Relaxed crystal structures

K2CaOsO6 (Fm-3m), relaxed in PBE:
{"group": "Fm-3m", "cell": {"a": 8.392}, "sites": [["K", "8c", 0.25, 0.25, 0.25], ["Ca", "4b", 0.5, 0.5, 0.5], ["Os", "4a", 0, 0, 0], ["O", "24e", 0.2221, 0, 0]]}

K2SrOsO6 (P21/c), relaxed in PBE:
{"group": "P2_1/n", "cell": {"a": 6.117, "b": 6.097, "c": 8.618, "beta": 89.82}, "sites": [["Os", "2a", 0, 0, 0], ["Sr", "2d", 0, 0, 0.5], ["K", "4e", 0.5019, 0.996, 0.2509], ["O", "4e", 0.0366, 0.0017, 0.2146], ["O", "4e", 0.7782, 0.2081, 0.0188], ["O", "4e", 0.2061, 0.2238, 0.981]]}

K2BaOsO6 (P21/c), relaxed in PBE:
{"group": "P2_1/n", "cell": {"a": 6.228, "b": 6.273, "c": 8.821, "beta": 89.2}, "sites": [["Os", "2a", 0, 0, 0], ["Ba", "2d", 0, 0, 0.5], ["K", "4e", 0.5096, 0.9704, 0.2504], ["O", "4e", 0.07, 0.0196, 0.2046], ["O", "4e", 0.7648, 0.179, 0.0342], ["O", "4e", 0.1726, 0.2371, 0.9581]]}

K2BaOsO6 (Pc), relaxed in PBE:
{"group": "Pn", "cell": {"a": 6.082, "b": 6.379, "c": 8.7, "beta": 90.14}, "sites": [["Os", "2a", 0, 0.7497, 0], ["K", "2a", 0.0001, 0.7637, 0.4994], ["Ba", "2a", 0.5131, 0.6912, 0.2433], ["K", "2a", 0.489, 0.7949, 0.7511], ["O", "2a", 0.0939, 0.7866, 0.203], ["O", "2a", 0.9206, 0.7084, 0.7952], ["O", "2a", 0.7477, 0.9063, 0.0406], ["O", "2a", 0.2484, 0.5815, 0.9685], ["O", "2a", 0.1461, 0.9932, 0.9416], ["O", "2a", 0.8369, 0.5106, 0.0534]]}
